Relaxed crystal structures

Ag2Ta3TeS6 (Amm2), relaxed in r2SCAN:
{"group": "Amm2", "cell": {"a": 8.273, "b": 9.917, "c": 5.741}, "sites": [["Ag", "4d", 0, 0.1758, 0], ["Ta", "2b", 0.5, 0, 0.0972], ["Ta", "4e", 0.5, 0.1691, 0.6054], ["Te", "2a", 0, 0, 0.43], ["S", "4c", 0.3182, 0, 0.4345], ["S", "8f", 0.309, 0.1668, 0.9367]]}

AgTe3 (Im-3m), relaxed in r2SCAN:
{"group": "Im-3m", "cell": {"a": 6.113}, "sites": [["Ag", "2a", 0, 0, 0], ["Te", "6b", 0, 0.5, 0.5]]}

AgS (P63/mmc), relaxed in r2SCAN:
{"group": "P6_3/mmc", "cell": {"a": 4.169, "c": 17.625}, "sites": [["Ag", "2d", "2/3", "1/3", 0.25], ["Ag", "4f", "1/3", "2/3", 0.1041], ["S", "2c", "1/3", "2/3", 0.25], ["S", "4e", 0, 0, 0.0585]]}

AgS2 (Pnnm), relaxed in r2SCAN:
{"group": "Pnnm", "cell": {"a": 4.986, "b": 6.229, "c": 3.892}, "sites": [["Ag", "2a", 0, 0, 0], ["S", "4g", 0.1605, 0.4027, 0]]}

Ag4TeS7 (R3), relaxed in r2SCAN:
{"group": "R3", "cell": {"a": 8.941, "c": 10.938}, "sites": [["Ag", "3a", 0, 0, 0], ["Ag", "9b", 0.158, 0.3179, 0.3334], ["Te", "3a", 0, 0, 0.6105], ["S", "3a", 0, 0, 0.3951], ["S", "9b", 0.2245, 0.9529, 0.8661], ["S", "9b", 0.7742, 0.0427, 0.1348]]}

Ag4TeS7 (R3), relaxed in PBEsol:
{"group": "R3", "cell": {"a": 8.818, "c": 10.707}, "sites": [["Ag", "3a", 0, 0, 0], ["Ag", "9b", 0.1572, 0.3163, 0.334], ["Te", "3a", 0, 0, 0.6161], ["S", "3a", 0, 0, 0.3949], ["S", "9b", 0.2259, 0.9554, 0.867], ["S", "9b", 0.7733, 0.0404, 0.1342]]}

Ag3S8 (R-3), relaxed in r2SCAN:
{"group": "R-3", "cell": {"a": 8.714, "c": 10.402}, "sites": [["Ag", "9e", 0.5, 0, 0], ["S", "6c", 0, 0, 0.4038], ["S", "18f", 0.2249, 0.9556, 0.8679]]}

TaTe4 (P4/mcc), relaxed in r2SCAN:
{"group": "P4/mcc", "cell": {"a": 6.613, "c": 6.922}, "sites": [["Ta", "2a", 0, 0, 0.25], ["Te", "8m", 0.1387, 0.3218, 0]]}

Ag4TeS7 (P1), relaxed in r2SCAN:
{"group": "P1", "cell": {"a": 6.935, "b": 6.636, "c": 7.507, "alpha": 89.75, "beta": 90.29, "gamma": 124.69}, "sites": [["Ag", "1a", 0.333, 0.667, 0.117], ["Ag", "1a", 0.6706, 0.2429, 0.1174], ["Ag", "1a", 0.0519, -0.3069, 0.6455], ["Ag", "1a", 0.7243, 0.076, 0.6511], ["Te", "1a", -0.0176, -0.0497, 0.088], ["S", "1a", 0.2588, -0.0729, -0.0871], ["S", "1a", -0.0364, 0.251, -0.0772], ["S", "1a", 0.6362, 0.5947, -0.0094], ["S", "1a", 0.1822, 0.5044, 0.425], ["S", "1a", 0.5222, 0.1793, 0.4274], ["S", "1a", 0.4528, 0.596, 0.603], ["S", "1a", 0.6854, 0.5542, 0.4676]]}

Ag4TeS7 (Pm), relaxed in r2SCAN:
{"group": "Pm", "cell": {"a": 10.172, "b": 3.94, "c": 6.383, "beta": 89.71}, "sites": [["Ag", "1a", 0, 0, 0.995], ["Ag", "1a", 0.511, 0, 0.0177], ["Ag", "1b", 0.2813, 0.5, 0.5281], ["Ag", "1b", 0.7515, 0.5, 0.5173], ["Te", "1a", 0.0982, 0, 0.3992], ["S", "1a", 0.9138, 0, 0.6219], ["S", "1a", 0.5918, 0, 0.4154], ["S", "1a", 0.4371, 0, 0.6136], ["S", "1b", 0.1876, 0.5, 0.9155], ["S", "1b", 0.3461, 0.5, 0.1051], ["S", "1b", 0.6731, 0.5, 0.9227], ["S", "1b", 0.8316, 0.5, 0.1093]]}
